Relaxed crystal structures

Ba2FeWO6 (P4mm), relaxed in r2SCAN+U:
{"group": "P4mm", "cell": {"a": 5.903, "c": 4.001}, "sites": [["Ba", "2c", 0.5, 0, 0.52], ["Fe", "1a", 0, 0, 0.0032], ["W", "1b", 0.5, 0.5, 0.0384], ["O", "1a", 0, 0, 0.5006], ["O", "1b", 0.5, 0.5, 0.503], ["O", "4d", 0.2741, 0.2741, 0.9969]]}

Sr2FeWO6 (P1), relaxed in r2SCAN+U:
{"group": "P1", "cell": {"a": 5.606, "b": 5.648, "c": 9.715, "alpha": 89.67, "beta": 73.54, "gamma": 60.46}, "sites": [["Sr", "1a", 0, 0, 0], ["Sr", "1a", 0.0138, 0.4953, 0.4924], ["Sr", "1a", 0.4834, 0.259, 0.777], ["Sr", "1a", 0.5185, 0.7428, 0.2167], ["Fe", "1a", 0.2605, 0.3726, 0.1126], ["Fe", "1a", 0.7517, 0.6279, 0.8785], ["W", "1a", 0.2537, 0.8743, 0.6252], ["W", "1a", 0.759, 0.1213, 0.3679], ["O", "1a", 0.0168, 0.5445, 0.9905], ["O", "1a", 0.0167, 0.7589, 0.2559], ["O", "1a", 0.056, 0.2313, 0.729], ["O", "1a", 0.0626, 0.0146, 0.4787], ["O", "1a", 0.44, 0.0092, 0.0052], ["O", "1a", 0.475, 0.2148, 0.2711], ["O", "1a", 0.48, 0.5059, 0.5037], ["O", "1a", 0.4803, 0.7219, 0.7468], ["O", "1a", 0.5523, 0.4433, 0.0061], ["O", "1a", 0.5621, 0.9683, 0.5123], ["O", "1a", 0.9348, 0.2949, 0.2577], ["O", "1a", 0.9716, 0.8004, 0.7252]]}

Sr2FeWO6 (P4cc), relaxed in r2SCAN+U:
{"group": "P4cc", "cell": {"a": 5.7, "c": 7.968}, "sites": [["Sr", "4c", 0, 0.5, 0.262], ["Fe", "2a", 0, 0, 0.0062], ["W", "2b", 0.5, 0.5, 0.0239], ["O", "2a", 0, 0, 0.2552], ["O", "2b", 0.5, 0.5, 0.2581], ["O", "8d", 0.319, 0.2244, 1.0043]]}

Sr2FeWO6 (P21), relaxed in r2SCAN+U:
{"group": "P2_1", "cell": {"a": 5.798, "b": 7.786, "c": 5.756, "beta": 90.43}, "sites": [["Sr", "2a", 0.0505, 0.255, 0.9911], ["Sr", "2a", 0.5248, 0.2557, 0.4942], ["Fe", "2a", 0.4991, -0.0006, 0.0002], ["W", "2a", 0.0005, 0.015, 0.4962], ["O", "2a", 0.483, 0.2488, 0.0635], ["O", "2a", 0.9862, 0.2502, 0.4276], ["O", "2a", 0.2628, 0.034, 0.6921], ["O", "2a", 0.7408, 0.9616, 0.3081], ["O", "2a", 0.1952, 0.9618, 0.2436], ["O", "2a", 0.808, 0.0331, 0.7587]]}

Mg2FeWO6 (P1), relaxed in r2SCAN+U:
{"group": "P1", "cell": {"a": 5.1, "b": 5.138, "c": 9.704, "alpha": 75.84, "beta": 75.27, "gamma": 60.97}, "sites": [["Mg", "1a", 0, 0, 0], ["Mg", "1a", 0.0902, 0.1219, 0.6812], ["Mg", "1a", 0.232, 0.2711, 0.2402], ["Mg", "1a", 0.4863, 0.5051, 0.4957], ["Fe", "1a", 0.3528, 0.342, 0.9516], ["Fe", "1a", 0.6106, 0.6192, 0.1657], ["W", "1a", 0.7413, 0.7567, 0.7462], ["W", "1a", 0.8397, 0.8738, 0.429], ["O", "1a", 0.0198, 0.7536, 0.8341], ["O", "1a", 0.073, 0.5197, 0.5875], ["O", "1a", 0.2025, 0.8682, 0.3433], ["O", "1a", 0.3073, 0.6065, 0.0878], ["O", "1a", 0.3528, 0.0519, 0.8374], ["O", "1a", 0.5002, 0.8124, 0.5905], ["O", "1a", 0.5344, 0.2389, 0.3483], ["O", "1a", 0.5937, 0.0023, 0.0851], ["O", "1a", 0.7192, 0.3855, 0.8337], ["O", "1a", 0.7818, 0.1087, 0.5899], ["O", "1a", 0.8166, 0.5886, 0.3368], ["O", "1a", 0.9859, 0.3224, 0.086]]}

Mg2FeWO6 (P1), relaxed in r2SCAN+U:
{"group": "P1", "cell": {"a": 5.163, "b": 5.197, "c": 9.86, "alpha": 75.29, "beta": 74.88, "gamma": 60.26}, "sites": [["Mg", "1a", 0, 0, 0], ["Mg", "1a", 0.0924, 0.1181, 0.6856], ["Mg", "1a", 0.2438, 0.2591, 0.2401], ["Mg", "1a", 0.4913, 0.5056, 0.5004], ["Fe", "1a", 0.3515, 0.337, 0.9566], ["Fe", "1a", 0.6217, 0.6296, 0.115], ["W", "1a", 0.7428, 0.7515, 0.7553], ["W", "1a", 0.8445, 0.8623, 0.4384], ["O", "1a", 0.0221, 0.7537, 0.8351], ["O", "1a", 0.0788, 0.5213, 0.5954], ["O", "1a", 0.1961, 0.8758, 0.3612], ["O", "1a", 0.2846, 0.604, 0.0882], ["O", "1a", 0.3533, 0.0462, 0.8408], ["O", "1a", 0.5084, 0.8052, 0.5982], ["O", "1a", 0.5556, 0.2074, 0.3613], ["O", "1a", 0.6017, 0.0143, 0.089], ["O", "1a", 0.7215, 0.3816, 0.8356], ["O", "1a", 0.7854, 0.0967, 0.596], ["O", "1a", 0.8597, 0.5718, 0.3622], ["O", "1a", 0.0074, 0.2935, 0.09]]}

Ca2FeWO6 (P-1), relaxed in r2SCAN+U:
{"group": "P-1", "cell": {"a": 5.436, "b": 5.68, "c": 7.637, "alpha": 89.74, "beta": 89.48, "gamma": 89.63}, "sites": [["Ca", "2i", 0.0162, 0.4237, 0.2536], ["Ca", "2i", 0.4981, 0.9551, 0.2487], ["Fe", "1a", 0, 0, 0], ["Fe", "1b", 0, 0, 0.5], ["W", "1e", 0.5, 0.5, 0], ["W", "1h", 0.5, 0.5, 0.5], ["O", "2i", 0.0895, 0.969, 0.7535], ["O", "2i", 0.212, 0.6769, 0.452], ["O", "2i", 0.2175, 0.6878, 0.048], ["O", "2i", 0.3044, 0.2086, 0.0494], ["O", "2i", 0.3276, 0.218, 0.4503], ["O", "2i", 0.4014, 0.468, 0.7464]]}

Ca2FeWO6 (P21/c), relaxed in r2SCAN+U:
{"group": "P2_1/c", "cell": {"a": 7.722, "b": 5.424, "c": 5.553, "beta": 90.18}, "sites": [["Ca", "4e", 0.2249, 0.0163, 0.4539], ["Fe", "2a", 0, 0, 0], ["W", "2b", 0.5, 0, 0], ["O", "4e", 0.0408, 0.2135, 0.7144], ["O", "4e", 0.2646, 0.5919, 0.5245], ["O", "4e", 0.4446, 0.2024, 0.7038]]}

Hg2FeWO6 (Imm2), relaxed in r2SCAN+U:
{"group": "Imm2", "cell": {"a": 7.751, "b": 7.221, "c": 9.902}, "sites": [["Hg", "4c", 0.1743, 0, 0.105], ["Hg", "4d", 0, 0.26, 0.8863], ["Fe", "4c", 0.2344, 0, 0.6714], ["W", "4d", 0, 0.2549, 0.4229], ["O", "2a", 0, 0, 0.7761], ["O", "2a", 0, 0, 0.3789], ["O", "2b", 0, 0.5, -0.0017], ["O", "2b", 0, 0.5, 0.4996], ["O", "8e", 0.1774, 0.2071, 0.5599], ["O", "8e", 0.3286, 0.1861, 0.8003]]}

Ba2FeWO6 (P4mm), relaxed in HSE06:
{"group": "P4mm", "cell": {"a": 5.901, "c": 3.988}, "sites": [["Ba", "2c", 0.5, 0, 0.52], ["Fe", "1a", 0, 0, 0.0006], ["W", "1b", 0.5, 0.5, 0.0376], ["O", "1a", 0, 0, 0.4979], ["O", "1b", 0.5, 0.5, 0.4992], ["O", "4d", 0.2754, 0.2754, 0.993]]}
